Relaxed surfaces of SrZnO2 (Pnma)

Miller indices refer to the conventional cell with roughly a = 5.8 Å, b = 3.3 Å, c = 11.4 Å. A slab's termination, or an adsorbate's site, needn't be the most stable one. Unless it was free, the lattice is the bulk crystal's, which may come from another functional.

A (101) slab (16 O, 8 Sr and 8 Zn atoms), relaxed in r2SCAN+rVV10:
32
Lattice="3.3255 0 0 0 12.6812 0 0 0 24.9511" pbc="T T F"
Zn 0.831 4.327 8.015
O 2.494 3.369 8.322
Sr 0.831 10.833 8.442
O 0.831 6.048 8.65
O 2.494 12.533 8.755
O 2.494 9.015 8.861
Zn 0.831 7.895 9.025
Sr 0.831 1.699 9.385
Sr 2.494 5.633 10.445
Zn 2.494 12.088 10.713
O 0.831 11.049 10.973
O 0.831 7.46 11.073
O 2.494 1.213 11.331
O 0.831 3.908 11.369
Sr 2.494 9.24 11.665
Zn 2.494 3.079 11.976
Zn 0.831 6.964 12.975
Sr 0.831 0.803 13.286
O 2.494 6.136 13.582
O 0.831 8.83 13.62
O 2.494 2.583 13.879
O 2.494 11.676 13.978
Zn 0.831 10.636 14.238
Sr 0.831 4.41 14.506
Sr 2.494 8.345 15.566
Zn 2.494 2.149 15.927
O 0.831 1.029 16.09
O 0.831 10.192 16.196
O 2.494 3.995 16.301
Sr 2.494 11.892 16.509
O 0.831 6.674 16.629
Zn 2.494 5.716 16.936

A (012) slab (32 O, 16 Sr and 16 Zn atoms), relaxed in r2SCAN+rVV10:
64
Lattice="5.7835 0 0 0 13.0995 0 0 0 26.9334" pbc="T T F"
Sr 4.881 12.939 7.754
O 1.223 0.636 8.231
Zn 4.658 9.756 8.182
O 0.347 10.854 8.293
O 3.35 11.11 8.572
O 4.218 8.079 8.763
Zn 1.782 12.117 9.025
Sr 3.884 5.747 9.184
Sr 1.819 8.981 9.186
Zn 4.047 2.523 9.599
O 2.628 3.676 9.815
O 1.646 6.603 9.763
O 5.397 3.835 9.948
O 4.411 0.749 10.044
Sr 1.128 1.742 10.362
Zn 1.154 4.879 10.436
Zn 4.616 8.201 10.741
Sr 4.724 11.394 10.685
O 1.402 12.217 11.044
O 0.319 9.306 11.249
O 3.208 9.452 11.399
O 4.291 6.517 11.632
Zn 1.728 10.54 11.992
Zn 4.078 0.849 12.065
Sr 4.006 4.1 12.085
Sr 1.782 7.372 12.094
O 1.495 4.87 12.469
O 2.594 1.933 12.596
O 5.481 2.072 12.728
O 4.402 12.241 12.99
Zn 1.18 3.146 13.315
Sr 1.119 0.036 13.396
Sr 4.664 9.686 13.538
Zn 4.603 6.577 13.618
O 1.382 10.581 13.943
O 0.302 7.651 14.205
O 3.19 7.789 14.338
O 4.288 4.853 14.464
Sr 4.002 2.35 14.84
Sr 1.778 5.623 14.848
Zn 1.706 8.874 14.868
Zn 4.056 12.283 14.942
O 1.492 3.205 15.301
O 2.575 0.27 15.535
O 5.465 0.417 15.684
O 4.382 10.605 15.889
Zn 1.167 1.522 16.193
Sr 1.059 11.428 16.248
Zn 4.629 4.844 16.497
Sr 4.656 7.981 16.572
O 1.373 8.974 16.889
O 0.386 5.887 16.986
O 3.156 6.047 17.118
O 4.138 3.12 17.17
Zn 1.737 7.199 17.334
Sr 3.965 0.741 17.747
Sr 1.899 3.975 17.75
Zn 4.001 10.705 17.909
O 1.566 1.644 18.17
O 2.433 11.712 18.361
O 5.437 11.968 18.64
O 4.56 9.086 18.703
Zn 1.126 13.066 18.751
Sr 0.903 9.883 19.179

A (011) slab (32 O, 16 Sr and 16 Zn atoms), relaxed in r2SCAN+rVV10:
64
Lattice="5.7835 0 0 0 11.7653 0 0 0 28.2087" pbc="T T F"
O 1.247 4.512 7.907
O 3.261 10.365 8.011
Zn 2.718 0.245 8.561
Zn 0.319 5.885 8.628
O 4.052 1.593 8.8
Sr 0.563 2.523 8.893
O 4.578 6.922 8.892
Sr 2.512 8.379 8.87
Sr 3.277 4.781 9.233
Sr 5.077 10.837 9.572
O 1.392 0.336 9.979
O 1.526 6.264 10.193
Zn 5.108 7.698 10.637
Zn 3.795 2.031 10.679
O 0.656 9.127 10.672
O 5.22 3.574 10.804
O 2.304 3.273 10.898
O 3.533 9.342 10.907
Zn 2.029 10.584 11.213
Zn 0.888 4.778 11.37
O 4.375 0.597 11.852
O 4.479 6.487 11.99
Sr 0.939 1.65 12.168
Sr 2.137 7.563 12.165
Sr 3.825 4.247 12.81
Sr 4.937 10.054 12.845
O 1.514 11.082 13.063
O 1.491 5.235 13.215
Zn 3.911 1.124 13.716
Zn 4.924 6.982 13.811
O 0.585 8.256 14.039
O 2.444 2.339 14.109
O 5.336 2.604 14.1
O 3.476 8.452 14.17
Zn 2.033 9.726 14.398
Zn 1.019 3.818 14.492
O 4.383 11.473 14.994
O 4.405 5.626 15.145
Sr 0.933 0.696 15.399
Sr 2.045 6.654 15.364
Sr 3.83 3.292 16.04
Sr 5.029 9.145 16.044
O 1.587 10.221 16.219
O 1.484 4.346 16.357
Zn 3.78 0.165 16.838
Zn 4.921 6.124 16.995
O 5.196 1.67 17.311
O 0.641 7.366 17.302
O 2.328 1.369 17.404
Zn 0.903 2.911 17.529
O 3.548 7.581 17.537
Zn 2.216 9.01 17.571
O 4.418 10.444 18.015
O 4.283 4.606 18.23
Sr 2.186 5.871 18.637
Sr 0.386 0.162 18.976
Sr 3.454 2.42 19.315
Sr 5.403 8.329 19.339
O 1.686 9.786 19.316
O 1.161 3.349 19.409
Zn 5.61 4.698 19.648
Zn 3.21 10.823 19.581
O 0.369 6.343 20.198
O 4.139 0.431 20.301

A (102) slab (24 O, 12 Sr and 12 Zn atoms), relaxed in r2SCAN+rVV10:
48
Lattice="3.3255 0 0 0 16.1605 0 0 0 27.2222" pbc="T T F"
O 2.494 14.163 7.834
Sr 0.831 12.417 7.972
Sr 0.831 16.136 8.241
O 2.494 10.617 8.804
O 0.831 2.31 8.903
Zn 0.831 9.552 9.224
Zn 0.831 5.786 9.413
O 0.831 7.649 9.444
Zn 2.494 2.624 9.722
Zn 2.494 14.185 9.928
O 2.494 16.071 9.988
O 2.494 5.03 10.11
O 0.831 13.162 10.288
Sr 2.494 7.827 11.279
O 0.831 9.702 11.392
Sr 2.494 11.602 11.381
Sr 0.831 0.412 11.782
O 2.494 2.348 11.758
Sr 0.831 4.174 12.01
O 0.831 6.678 12.897
O 2.494 14.822 12.938
Zn 0.831 9.89 13.338
O 0.831 11.916 13.284
Zn 0.831 13.881 13.369
Zn 2.494 2.28 13.854
O 2.494 4.245 13.939
Zn 2.494 6.271 13.884
O 0.831 1.338 14.284
O 2.494 9.482 14.325
Sr 2.494 11.987 15.212
Sr 2.494 15.748 15.44
O 0.831 13.813 15.464
Sr 0.831 4.558 15.841
O 2.494 6.458 15.83
Sr 0.831 8.333 15.943
O 2.494 2.998 16.934
O 0.831 11.13 17.112
O 0.831 0.09 17.234
Zn 0.831 1.975 17.294
Zn 0.831 13.537 17.501
O 2.494 8.511 17.778
Zn 2.494 10.374 17.809
Zn 2.494 6.608 17.998
O 2.494 13.85 18.319
O 0.831 5.543 18.418
Sr 2.494 0.025 18.982
Sr 2.494 3.744 19.251
O 0.831 1.997 19.388
